Relaxed structures from a DFT study of an As dangling bond (backed by three Ga) near the interface of HfO2 on GaAs(110)

They can include metastable forms and reference structures, such as a clean host or a free molecule. Learned potentials proposed many of the starting structures, and made any amorphous part.

A periodic cell (As48Ga48H3Hf39O78, charge -1), relaxed in r2SCAN:
216
Lattice="11.3358 0 0 0 12.0234 0 -0.0142 0.5917 27.5038" pbc="T T T"
As 7.059 0.116 0.007
Ga 8.213 2.278 0.101
As 1.257 0.115 0.303
As 6.902 4.38 0.287
Ga 2.844 2.054 0.44
As 1.337 4.044 0.438
Ga 8.705 10.379 0.489
Ga 8.516 6.163 0.635
Ga 2.665 10.159 0.573
As 1.296 8.087 0.719
As 7.351 8.32 0.656
Ga 2.635 6.036 0.797
Ga 5.864 0.19 2.215
As 9.825 2.18 2.214
Ga 0.033 0.235 2.408
As 4.314 2.121 2.423
Ga 5.678 4.176 2.423
As 4.323 10.244 2.373
Ga 11.327 4.084 2.468
As 4.331 6.208 2.505
Ga 5.713 8.241 2.51
As 9.966 6.139 2.57
As 9.976 10.254 2.562
Ga 11.271 8.202 2.706
Ga 8.539 2.159 4.341
As 1.449 0.213 4.432
As 7.099 0.171 4.368
As 7.097 4.149 4.434
As 1.482 4.151 4.421
Ga 2.89 10.241 4.413
Ga 2.939 2.16 4.455
Ga 2.877 6.184 4.5
Ga 8.495 6.155 4.52
As 7.12 8.196 4.505
Ga 8.518 10.221 4.518
As 1.488 8.207 4.561
Ga 5.716 0.174 6.398
As 9.945 2.18 6.39
Ga 0.052 4.169 6.418
As 4.276 10.208 6.442
Ga 0.044 0.189 6.465
As 4.294 2.165 6.486
Ga 5.708 4.165 6.466
As 4.298 6.178 6.501
As 9.962 6.177 6.479
Ga 0.044 8.191 6.545
Ga 5.693 8.201 6.493
As 9.97 10.197 6.498
Ga 8.552 2.18 8.445
As 1.473 4.179 8.407
As 7.149 12.182 8.387
Ga 2.868 2.16 8.489
As 7.12 4.174 8.468
Ga 2.889 6.181 8.525
Ga 8.539 6.18 8.483
As 1.472 8.18 8.528
As 7.124 8.195 8.481
Ga 2.862 10.213 8.468
Ga 8.572 10.182 8.519
As 1.427 12.202 8.498
Ga 0.081 4.181 10.404
Ga 5.726 12.195 10.375
As 4.277 2.147 10.489
As 9.975 2.201 10.467
Ga 5.668 4.165 10.465
As 4.292 6.195 10.544
As 9.949 6.162 10.479
Ga 0.066 8.136 10.546
Ga 5.679 8.219 10.468
As 4.249 10.211 10.476
As 10.011 10.157 10.527
Ga 0.038 12.21 10.556
As 1.552 4.157 12.347
As 7.317 12.205 12.255
Ga 8.408 6.207 12.406
Ga 8.575 2.288 12.507
As 7.059 4.183 12.466
As 7.048 8.225 12.47
Ga 8.583 10.123 12.527
Ga 2.763 10.183 12.484
Ga 2.928 2.122 12.576
As 1.47 8.097 12.575
As 1.415 12.205 12.604
Ga 2.981 6.129 12.672
Ga 5.667 12.086 13.935
Ga 0.004 4.351 14.181
As 9.718 6.18 14.428
Ga 11.169 8.174 14.41
As 4.154 10.213 14.416
Ga 5.7 4.162 14.527
Ga 5.666 8.248 14.519
Ga 11.144 12.268 14.537
As 4.346 2.059 14.569
As 9.953 2.337 14.562
As 9.836 10.198 14.659
As 4.318 6.186 14.767
O 1.188 5.075 15.389
O 6.465 11.658 15.599
H 6.611 8.488 15.739
O 7.02 4.135 15.963
O 0.409 8.038 16.311
O 0.145 0.59 16.468
Hf 4.365 11.929 16.622
Hf 8.336 5.598 16.742
Hf 1.554 6.268 16.799
O 8.665 7.894 17.21
Hf 10.24 9.066 17.329
Hf 10.339 2.256 17.386
O 9.029 3.806 17.38
O 6.531 6.304 17.43
Hf 7.228 11.601 17.376
O 3.082 1.193 17.473
O 5.846 1.185 17.471
O 2.733 10.751 17.479
O 8.504 1.287 17.64
Hf 6.921 2.864 17.61
O 3.231 7.499 17.618
O 2.876 4.934 17.695
O 5.076 3.781 17.842
O 5.371 10.508 17.794
O 8.976 10.654 17.811
O 0.203 5.571 18.005
Hf 4.63 5.948 17.989
Hf 1.292 12.196 18.048
O 1.04 2.492 18.131
Hf 3.173 3.037 18.355
Hf 3.695 9.297 18.475
O 0.049 10.447 18.698
O 8.707 5.961 18.759
Hf 7.416 7.576 18.92
O 10.782 0.99 19.049
O 10.627 7.95 19.057
O 5.263 7.761 19.227
O 7.263 11.814 19.487
Hf 10.545 5.904 19.639
Hf 9.344 11.729 19.574
O 7.142 3.227 19.654
O 10.445 3.604 19.771
O 2.139 9.074 19.861
O 7.666 9.285 19.871
O 1.908 0.707 19.981
O 4.315 2.158 20.038
O 2.223 3.769 20.024
O 4.9 5.238 19.973
O 4.184 10.383 20.217
Hf 0.672 2.448 20.377
Hf 0.145 9.17 20.371
Hf 6.267 10.504 20.623
O 7.229 6.847 20.83
Hf 8.77 3.437 20.92
Hf 5.514 3.462 20.948
O 8.945 1.292 20.951
O 0.651 6.393 21.047
O 10.114 10.637 21.086
Hf 3.466 0.605 21.23
Hf 5.243 6.807 21.25
O 9.369 5.345 21.251
O 3.273 7.079 21.449
Hf 2.254 5.169 21.55
O 5.407 12.127 21.6
O 10.038 8.075 21.691
Hf 3.113 9.176 21.733
O 5.277 8.84 21.872
O 0.158 1.303 22.06
O 0.908 3.704 22.115
O 7.195 4.355 22.119
O 4.092 4.286 22.239
O 1.131 8.934 22.238
O 7.518 10.87 22.328
O 2.898 1.869 22.604
Hf 8.154 6.287 22.585
O 3.047 11.071 22.569
O 5.923 2.329 22.706
Hf 9.184 9.603 22.737
Hf 9.667 0.92 22.84
O 9.313 3.014 22.847
Hf 0.189 7.262 23.057
O 5.855 6.521 23.182
O 7.73 8.293 23.343
O 1.771 5.908 23.377
Hf 6.252 12.285 23.387
O 9.977 6.08 23.63
Hf 0.955 2.421 23.723
O 10.025 11.165 23.794
Hf 5.79 8.662 23.906
O 3.526 8.829 23.939
O 7.905 1.15 24.032
Hf 4.218 3.052 23.958
Hf 7.582 3.194 23.992
O 10.24 8.622 24.189
O 5.531 10.616 24.296
O 4.593 0.968 24.499
O 7.798 5.335 24.485
O 10.715 1.466 24.597
Hf 3.415 11.398 24.553
O 1.715 12.45 24.666
O 2.418 3.226 24.84
O 3.998 5.056 24.781
O 0.176 4.242 24.896
O 5.913 3.544 25.018
Hf 5.809 5.698 25.192
O 0.877 7.293 25.167
Hf 2.023 5.263 25.28
O 0.954 9.889 25.333
Hf 9.806 5.098 25.374
Hf 11.295 11.689 25.387
O 5.682 7.637 25.565
Hf 2.547 8.55 25.661
O 8.807 3.377 25.782
Hf 10.728 8.589 26.082
O 3.417 10.324 26.309
O 3.109 6.781 26.42
O 9.743 6.79 26.573
O 10.009 10.448 26.603
H 3.889 2.628 26.794
H 6.436 8.872 26.963

A periodic cell (As48Ga48H3Hf39O78, net moment 1 μB), relaxed in r2SCAN:
216
Lattice="11.3358 0 0 0 12.0234 0 -0.0142 0.5917 27.5038" pbc="T T T"
As 7.046 0.118 0.005
Ga 8.199 2.279 0.095
As 1.247 0.118 0.302
As 6.892 4.381 0.288
Ga 2.83 2.057 0.438
As 1.325 4.046 0.438
Ga 8.693 10.38 0.482
Ga 8.504 6.165 0.63
Ga 2.653 10.161 0.569
As 1.286 8.088 0.72
As 7.338 8.322 0.652
Ga 2.623 6.038 0.796
Ga 5.851 0.195 2.208
As 9.813 2.186 2.212
Ga 0.021 0.241 2.404
As 4.303 2.128 2.42
Ga 5.667 4.181 2.417
As 4.312 10.25 2.37
Ga 11.314 4.09 2.462
As 4.322 6.215 2.502
Ga 5.704 8.247 2.503
As 9.956 6.147 2.566
As 9.965 10.26 2.558
Ga 11.26 8.208 2.701
Ga 8.53 2.165 4.334
As 1.44 0.223 4.43
As 7.09 0.18 4.363
Ga 2.929 2.168 4.448
As 1.472 4.161 4.415
As 7.088 4.159 4.43
Ga 2.881 10.249 4.406
Ga 2.868 6.192 4.49
Ga 8.485 6.164 4.511
As 7.112 8.206 4.499
Ga 8.509 10.229 4.51
As 1.478 8.218 4.558
Ga 5.709 0.183 6.389
As 9.938 2.193 6.385
Ga 0.046 4.18 6.409
As 4.268 10.221 6.437
Ga 0.039 0.198 6.46
As 4.287 2.178 6.479
Ga 5.702 4.174 6.458
As 4.29 6.192 6.494
As 9.954 6.19 6.472
Ga 0.039 8.2 6.538
Ga 5.688 8.21 6.484
As 9.963 10.21 6.492
Ga 8.553 2.186 8.438
As 1.47 4.194 8.396
As 7.145 12.196 8.379
As 1.423 0.192 8.496
Ga 2.867 2.17 8.482
As 7.116 4.188 8.461
Ga 2.89 6.189 8.516
Ga 8.538 6.189 8.475
As 1.465 8.195 8.527
As 7.12 8.211 8.473
Ga 2.864 10.219 8.463
Ga 8.571 10.191 8.512
Ga 0.088 4.188 10.397
Ga 5.73 12.199 10.373
As 4.275 2.157 10.48
As 9.978 2.215 10.46
Ga 5.674 4.166 10.461
As 4.295 6.209 10.533
As 9.947 6.173 10.471
Ga 0.067 8.139 10.547
Ga 5.686 8.225 10.463
As 4.247 10.225 10.474
As 10.008 10.175 10.521
Ga 0.047 12.215 10.559
As 7.325 12.219 12.245
As 1.565 4.167 12.332
Ga 8.417 6.207 12.403
Ga 8.598 2.29 12.515
As 7.067 4.189 12.456
As 7.055 8.235 12.462
Ga 8.59 10.127 12.532
Ga 2.765 10.18 12.486
Ga 2.935 2.123 12.578
As 1.469 8.104 12.572
As 1.412 12.215 12.613
Ga 2.997 6.131 12.665
Ga 5.682 12.061 13.936
Ga 0.025 4.37 14.177
As 9.719 6.184 14.424
Ga 11.174 8.164 14.419
As 4.163 10.206 14.408
As 4.371 2.055 14.549
Ga 5.717 4.149 14.529
Ga 5.679 8.241 14.516
As 9.974 2.362 14.559
As 9.845 10.2 14.648
Ga 11.14 12.27 14.559
As 4.34 6.182 14.739
O 1.214 5.123 15.358
O 6.473 11.653 15.596
H 6.619 8.484 15.735
O 7.021 4.129 15.956
O 0.404 8.046 16.309
O 0.135 0.592 16.471
Hf 4.365 11.924 16.63
Hf 8.334 5.603 16.751
Hf 1.543 6.272 16.817
O 8.661 7.886 17.207
Hf 10.235 9.061 17.342
Hf 10.336 2.265 17.412
O 9.014 3.805 17.385
O 6.525 6.298 17.424
Hf 7.229 11.601 17.381
O 3.073 1.195 17.453
O 5.839 1.181 17.467
O 2.733 10.749 17.478
O 8.498 1.289 17.631
Hf 6.917 2.862 17.612
O 3.225 7.493 17.606
O 2.867 4.931 17.693
O 5.068 3.779 17.831
O 5.367 10.504 17.789
O 8.977 10.654 17.804
O 0.17 5.553 17.981
Hf 4.626 5.939 17.996
Hf 1.288 12.191 18.049
O 1.035 2.488 18.131
Hf 3.167 3.032 18.358
Hf 3.692 9.289 18.478
O 0.046 10.44 18.7
O 8.697 5.961 18.764
Hf 7.404 7.574 18.926
O 10.777 0.981 19.052
O 10.629 7.94 19.054
O 5.255 7.756 19.222
O 7.26 11.808 19.485
Hf 10.538 5.893 19.638
Hf 9.341 11.719 19.582
O 7.135 3.221 19.652
O 10.435 3.589 19.757
O 2.137 9.067 19.858
O 7.665 9.285 19.864
O 1.907 0.708 19.975
O 4.309 2.157 20.032
O 2.213 3.768 20.023
O 4.9 5.233 19.969
O 4.184 10.375 20.215
Hf 0.668 2.442 20.385
Hf 0.144 9.159 20.376
Hf 6.264 10.499 20.628
O 7.222 6.846 20.832
Hf 8.763 3.43 20.92
O 8.941 1.284 20.95
Hf 5.508 3.456 20.951
O 0.647 6.391 21.037
O 10.113 10.627 21.088
Hf 3.462 0.604 21.232
O 9.366 5.336 21.247
Hf 5.235 6.797 21.258
O 3.267 7.075 21.446
Hf 2.246 5.166 21.551
O 5.403 12.126 21.596
O 10.033 8.069 21.69
Hf 3.111 9.172 21.734
O 5.274 8.832 21.871
O 0.153 1.298 22.062
O 0.896 3.702 22.114
O 7.19 4.353 22.116
O 4.089 4.29 22.235
O 1.129 8.928 22.238
O 7.512 10.866 22.327
O 2.891 1.871 22.599
Hf 8.15 6.282 22.585
O 3.042 11.07 22.566
O 5.915 2.327 22.706
Hf 9.179 9.598 22.739
Hf 9.66 0.916 22.844
O 9.305 3.009 22.846
Hf 0.183 7.258 23.059
O 5.85 6.516 23.186
O 7.726 8.287 23.342
O 1.763 5.904 23.376
Hf 6.245 12.283 23.388
O 9.971 6.074 23.627
Hf 0.946 2.42 23.727
O 10.018 11.162 23.796
Hf 5.787 8.661 23.907
O 3.52 8.827 23.937
O 7.897 1.148 24.034
Hf 4.21 3.052 23.958
Hf 7.574 3.193 23.993
O 10.236 8.617 24.188
O 5.524 10.615 24.295
O 4.585 0.967 24.496
O 7.792 5.332 24.485
O 10.706 1.464 24.599
Hf 3.407 11.397 24.553
O 1.707 12.448 24.666
O 2.412 3.223 24.84
O 3.99 5.056 24.779
O 0.169 4.239 24.897
O 5.905 3.543 25.019
Hf 5.801 5.697 25.192
O 0.87 7.29 25.168
Hf 2.016 5.262 25.279
O 0.947 9.886 25.335
Hf 9.799 5.095 25.375
Hf 11.287 11.686 25.387
O 5.673 7.637 25.565
Hf 2.542 8.548 25.658
O 8.8 3.376 25.784
Hf 10.721 8.587 26.083
O 3.408 10.324 26.31
O 3.1 6.78 26.423
O 9.733 6.789 26.574
O 9.999 10.446 26.604
H 3.882 2.631 26.798
H 6.418 8.873 26.963

A periodic cell (As48Ga48H3Hf39O78, charge +1), relaxed in r2SCAN:
216
Lattice="11.3358 0 0 0 12.0234 0 -0.0142 0.5917 27.5038" pbc="T T T"
As 7.036 0.12 0.005
Ga 8.188 2.28 0.089
As 1.239 0.123 0.303
As 6.885 4.382 0.289
Ga 2.819 2.06 0.438
As 1.317 4.049 0.44
Ga 8.685 10.381 0.475
Ga 8.495 6.168 0.624
Ga 2.643 10.161 0.566
As 1.28 8.09 0.724
As 7.328 8.324 0.651
Ga 2.616 6.04 0.794
Ga 5.841 0.199 2.203
As 9.804 2.192 2.212
Ga 0.012 0.245 2.403
As 4.293 2.134 2.42
Ga 5.659 4.185 2.413
As 4.303 10.256 2.369
Ga 11.304 4.095 2.457
As 4.316 6.221 2.5
Ga 5.697 8.253 2.499
As 9.947 6.154 2.564
As 9.957 10.266 2.556
Ga 11.251 8.213 2.697
Ga 8.524 2.169 4.329
As 1.432 0.232 4.43
As 7.083 0.188 4.359
Ga 2.921 2.175 4.444
As 1.464 4.171 4.41
As 7.081 4.168 4.428
Ga 2.875 10.254 4.401
Ga 2.862 6.199 4.482
Ga 8.479 6.17 4.505
As 7.105 8.215 4.497
Ga 8.503 10.234 4.506
As 1.47 8.227 4.557
Ga 5.706 0.187 6.384
As 9.933 2.203 6.381
Ga 0.042 4.187 6.401
As 4.262 10.23 6.434
Ga 0.036 0.202 6.458
As 4.282 2.187 6.474
Ga 5.699 4.179 6.453
As 4.284 6.203 6.488
As 9.948 6.201 6.468
Ga 0.036 8.205 6.536
Ga 5.686 8.216 6.479
As 9.957 10.22 6.488
As 7.141 0.183 8.374
Ga 8.555 2.189 8.436
As 1.468 4.204 8.388
As 1.42 0.202 8.496
Ga 2.868 2.174 8.478
As 7.114 4.197 8.455
Ga 2.892 6.193 8.51
Ga 8.538 6.195 8.47
As 1.459 8.207 8.528
As 7.118 8.222 8.468
Ga 2.867 10.222 8.463
Ga 8.571 10.197 8.51
Ga 0.094 4.19 10.393
Ga 5.736 12.2 10.374
As 4.275 2.163 10.475
As 9.98 2.224 10.456
Ga 5.68 4.164 10.46
As 4.298 6.218 10.523
As 9.946 6.18 10.466
Ga 5.693 8.227 10.461
As 4.246 10.235 10.475
As 10.005 10.187 10.518
Ga 0.068 8.14 10.551
Ga 0.055 12.216 10.566
As 7.333 12.23 12.24
As 1.576 4.172 12.32
Ga 8.426 6.206 12.403
Ga 8.618 2.291 12.525
As 7.073 4.192 12.45
As 7.062 8.24 12.458
Ga 8.597 10.128 12.541
Ga 2.769 10.177 12.491
Ga 2.942 2.121 12.581
As 1.469 8.109 12.571
As 1.411 12.222 12.623
Ga 3.009 6.129 12.658
Ga 5.698 12.039 13.941
Ga 0.044 4.386 14.175
As 9.722 6.187 14.422
Ga 11.181 8.155 14.429
As 4.173 10.198 14.404
As 4.393 2.05 14.534
Ga 5.731 4.136 14.534
Ga 5.689 8.233 14.517
As 9.994 2.383 14.561
As 9.855 10.202 14.64
Ga 11.137 12.274 14.584
As 4.358 6.176 14.713
O 1.24 5.161 15.334
O 6.484 11.644 15.596
H 6.627 8.472 15.735
O 7.025 4.127 15.951
O 0.406 8.05 16.308
O 0.13 0.598 16.479
Hf 4.37 11.917 16.64
Hf 8.335 5.609 16.76
Hf 1.542 6.274 16.831
O 8.662 7.88 17.206
O 3.074 1.196 17.441
Hf 10.341 2.279 17.45
O 9.004 3.807 17.391
O 6.523 6.293 17.424
Hf 10.238 9.055 17.354
Hf 7.237 11.603 17.387
O 5.84 1.179 17.463
O 2.738 10.746 17.48
O 8.501 1.291 17.634
Hf 6.918 2.861 17.616
O 3.228 7.485 17.599
O 2.867 4.926 17.689
O 5.069 3.778 17.826
O 5.37 10.501 17.789
O 8.982 10.651 17.799
O 0.152 5.537 17.962
Hf 4.629 5.931 18.008
O 1.04 2.482 18.135
Hf 1.29 12.186 18.053
Hf 3.169 3.026 18.363
Hf 3.694 9.282 18.483
O 0.049 10.432 18.702
O 8.696 5.963 18.769
Hf 7.4 7.574 18.934
O 10.782 0.972 19.06
O 10.637 7.929 19.051
O 5.254 7.752 19.223
O 7.263 11.802 19.485
Hf 10.539 5.883 19.637
Hf 9.345 11.71 19.589
O 7.133 3.215 19.654
O 10.431 3.566 19.738
O 2.14 9.06 19.859
O 7.672 9.284 19.867
O 1.913 0.706 19.973
O 4.31 2.154 20.03
O 2.213 3.766 20.025
O 4.902 5.228 19.97
O 4.187 10.37 20.217
Hf 0.673 2.435 20.395
Hf 0.148 9.149 20.381
Hf 6.266 10.495 20.634
O 7.221 6.841 20.833
Hf 8.763 3.42 20.921
O 8.943 1.275 20.952
Hf 5.509 3.449 20.956
O 0.649 6.387 21.03
O 10.118 10.617 21.09
Hf 3.465 0.6 21.236
O 9.372 5.324 21.242
Hf 5.235 6.789 21.268
O 3.268 7.07 21.447
Hf 2.245 5.163 21.553
O 5.407 12.124 21.597
O 10.034 8.06 21.689
Hf 3.114 9.168 21.738
O 5.277 8.826 21.873
O 0.154 1.293 22.067
O 0.891 3.699 22.114
O 7.192 4.349 22.115
O 4.091 4.29 22.236
O 1.131 8.922 22.239
O 7.513 10.861 22.331
O 2.891 1.871 22.598
Hf 8.155 6.276 22.584
O 3.043 11.067 22.569
O 5.916 2.324 22.709
Hf 9.179 9.591 22.74
Hf 9.658 0.911 22.849
O 9.303 3.004 22.847
Hf 0.182 7.254 23.061
O 5.851 6.511 23.19
O 7.728 8.279 23.341
O 1.76 5.9 23.377
Hf 6.244 12.28 23.392
O 9.973 6.066 23.625
Hf 0.943 2.418 23.732
O 10.018 11.156 23.798
Hf 5.79 8.659 23.91
O 3.521 8.822 23.938
O 7.896 1.144 24.039
Hf 4.209 3.051 23.96
Hf 7.572 3.19 23.994
O 10.236 8.611 24.187
O 5.522 10.612 24.299
O 4.584 0.967 24.498
O 7.793 5.328 24.485
O 10.703 1.461 24.603
Hf 3.406 11.398 24.555
O 1.705 12.446 24.671
O 2.412 3.221 24.843
O 3.988 5.056 24.781
O 0.168 4.234 24.9
O 5.903 3.541 25.021
Hf 5.799 5.695 25.191
O 0.868 7.285 25.171
Hf 2.014 5.26 25.279
O 0.943 9.882 25.339
Hf 9.799 5.093 25.376
Hf 11.284 11.683 25.387
O 5.674 7.635 25.568
Hf 2.541 8.547 25.655
O 8.797 3.375 25.79
Hf 10.719 8.584 26.082
O 3.402 10.323 26.314
O 3.098 6.78 26.427
O 9.727 6.788 26.576
O 9.994 10.443 26.607
H 3.877 2.634 26.807
H 6.403 8.875 26.966

A periodic cell (As48Ga48H3Hf39O78, charge -1), relaxed in HSE06:
216
Lattice="11.3358 0 0 0 12.0234 0 -0.0142 0.5917 27.5038" pbc="T T T"
As 7.061 0.113 0.011
Ga 8.213 2.277 0.1
As 1.256 0.11 0.303
As 6.905 4.379 0.287
Ga 2.845 2.047 0.44
As 1.343 4.039 0.443
Ga 8.708 10.375 0.482
Ga 8.522 6.16 0.638
Ga 2.666 10.158 0.57
As 1.297 8.082 0.722
As 7.351 8.314 0.657
Ga 2.639 6.032 0.795
Ga 5.867 0.186 2.214
As 9.822 2.178 2.21
Ga 0.031 0.233 2.407
As 4.316 2.116 2.422
Ga 5.679 4.173 2.421
As 4.323 10.243 2.373
Ga 11.329 4.08 2.469
As 4.334 6.207 2.506
Ga 5.715 8.239 2.511
As 9.972 6.135 2.572
As 9.974 10.25 2.56
Ga 11.27 8.2 2.711
Ga 8.541 2.157 4.339
As 1.448 0.211 4.431
As 7.101 0.169 4.367
As 1.484 4.147 4.421
As 7.098 4.146 4.433
Ga 2.891 10.241 4.412
Ga 2.942 2.156 4.454
Ga 2.878 6.181 4.499
Ga 8.496 6.153 4.52
As 7.122 8.194 4.505
Ga 8.519 10.218 4.519
As 1.492 8.206 4.562
Ga 5.718 0.172 6.398
As 9.945 2.178 6.389
Ga 0.054 4.167 6.418
As 4.277 10.207 6.441
Ga 0.045 0.188 6.465
As 4.296 2.163 6.486
Ga 5.71 4.163 6.466
As 4.299 6.175 6.501
As 9.964 6.175 6.478
Ga 0.046 8.189 6.545
Ga 5.694 8.199 6.492
As 9.972 10.195 6.497
Ga 8.555 2.179 8.445
As 1.476 4.178 8.406
As 7.152 12.181 8.387
Ga 2.87 2.158 8.49
As 7.121 4.173 8.469
Ga 2.893 6.179 8.525
Ga 8.542 6.179 8.483
As 1.476 8.178 8.528
As 7.127 8.194 8.479
Ga 2.864 10.212 8.468
Ga 8.575 10.18 8.52
As 1.427 12.201 8.499
Ga 0.085 4.181 10.404
Ga 5.729 12.194 10.375
As 4.279 2.145 10.489
As 9.977 2.202 10.467
Ga 5.67 4.164 10.466
As 4.294 6.195 10.544
As 9.951 6.16 10.479
Ga 0.07 8.133 10.546
Ga 5.681 8.22 10.466
As 4.25 10.212 10.478
As 10.016 10.155 10.526
Ga 0.039 12.21 10.556
As 7.33 12.204 12.247
As 1.56 4.157 12.345
Ga 8.41 6.206 12.404
Ga 8.578 2.292 12.507
As 7.058 4.183 12.468
As 7.05 8.224 12.468
Ga 8.588 10.119 12.526
Ga 2.764 10.181 12.485
Ga 2.931 2.119 12.576
As 1.473 8.096 12.575
As 1.416 12.204 12.605
Ga 2.986 6.13 12.672
Ga 5.681 12.081 13.929
Ga 0.015 4.359 14.181
As 9.723 6.182 14.425
Ga 11.175 8.175 14.414
As 4.162 10.216 14.412
Ga 5.703 4.16 14.534
Ga 5.668 8.248 14.518
Ga 11.149 12.271 14.537
As 4.359 2.05 14.56
As 9.963 2.344 14.555
As 9.842 10.2 14.656
As 4.32 6.186 14.767
O 1.184 5.082 15.397
O 6.449 11.66 15.608
H 6.62 8.48 15.74
O 7.013 4.133 15.974
O 0.408 8.044 16.312
O 0.148 0.601 16.465
Hf 4.364 11.939 16.619
Hf 8.334 5.592 16.744
Hf 1.56 6.275 16.801
O 8.662 7.888 17.21
Hf 10.233 9.063 17.331
Hf 10.334 2.25 17.378
O 9.018 3.796 17.384
O 6.534 6.3 17.438
Hf 7.22 11.596 17.381
O 3.079 1.206 17.466
O 5.848 1.183 17.476
O 2.734 10.766 17.483
O 8.503 1.281 17.64
Hf 6.919 2.86 17.619
O 3.234 7.502 17.622
O 2.882 4.938 17.69
O 5.362 10.513 17.792
O 8.969 10.649 17.81
O 5.076 3.783 17.857
O 0.217 5.592 18.019
Hf 4.631 5.948 17.991
Hf 1.293 12.213 18.047
O 1.037 2.492 18.134
Hf 3.169 3.043 18.359
Hf 3.691 9.306 18.473
O 0.034 10.458 18.701
O 8.712 5.959 18.753
Hf 7.418 7.568 18.918
O 10.782 1 19.042
O 10.623 7.959 19.063
O 5.261 7.753 19.225
O 7.271 11.806 19.487
Hf 10.545 5.906 19.644
Hf 9.349 11.736 19.565
O 7.139 3.223 19.662
O 10.447 3.617 19.782
O 2.135 9.091 19.863
O 7.642 9.278 19.863
O 1.91 0.72 19.98
O 4.307 2.167 20.045
O 2.215 3.779 20.021
O 4.892 5.241 19.981
O 4.189 10.374 20.214
Hf 0.67 2.456 20.374
Hf 0.14 9.181 20.373
Hf 6.267 10.504 20.626
O 7.225 6.842 20.829
O 8.955 1.296 20.949
Hf 8.768 3.441 20.921
Hf 5.508 3.468 20.953
O 0.647 6.384 21.057
O 10.102 10.639 21.083
Hf 3.466 0.612 21.231
Hf 5.241 6.82 21.239
O 9.357 5.35 21.251
O 3.273 7.083 21.451
Hf 2.255 5.168 21.559
O 5.404 12.129 21.596
O 10.046 8.089 21.69
Hf 3.107 9.178 21.732
O 5.269 8.842 21.876
O 0.158 1.311 22.055
O 0.922 3.697 22.119
O 7.191 4.349 22.119
O 4.088 4.277 22.245
O 1.129 8.933 22.233
O 7.507 10.864 22.329
O 2.898 1.864 22.613
Hf 8.142 6.285 22.587
O 3.046 11.075 22.558
O 5.917 2.33 22.712
Hf 9.182 9.607 22.738
Hf 9.67 0.928 22.841
O 9.302 3.014 22.846
Hf 0.182 7.263 23.053
O 5.855 6.528 23.176
O 7.728 8.294 23.338
O 1.768 5.915 23.379
Hf 6.249 12.286 23.383
O 9.964 6.09 23.631
Hf 0.97 2.405 23.717
O 10.019 11.171 23.79
Hf 5.79 8.663 23.902
O 3.52 8.863 23.949
O 7.903 1.151 24.023
Hf 4.216 3.046 23.964
Hf 7.578 3.193 23.994
O 10.237 8.626 24.186
O 5.532 10.618 24.294
O 4.593 0.958 24.492
O 7.792 5.33 24.481
Hf 3.421 11.382 24.546
O 10.725 1.462 24.59
O 1.715 12.432 24.664
O 2.415 3.228 24.839
O 3.995 5.051 24.783
O 0.174 4.256 24.904
O 5.91 3.55 25.016
Hf 5.803 5.696 25.185
O 0.872 7.298 25.165
Hf 2.017 5.261 25.277
O 0.945 9.884 25.343
Hf 9.801 5.101 25.37
Hf 11.295 11.684 25.384
O 5.683 7.635 25.555
Hf 2.536 8.551 25.668
O 8.804 3.383 25.783
Hf 10.725 8.586 26.079
O 3.409 10.324 26.31
O 3.099 6.78 26.417
O 9.739 6.788 26.573
O 10.006 10.446 26.598
H 3.895 2.615 26.792
H 6.442 8.843 26.962
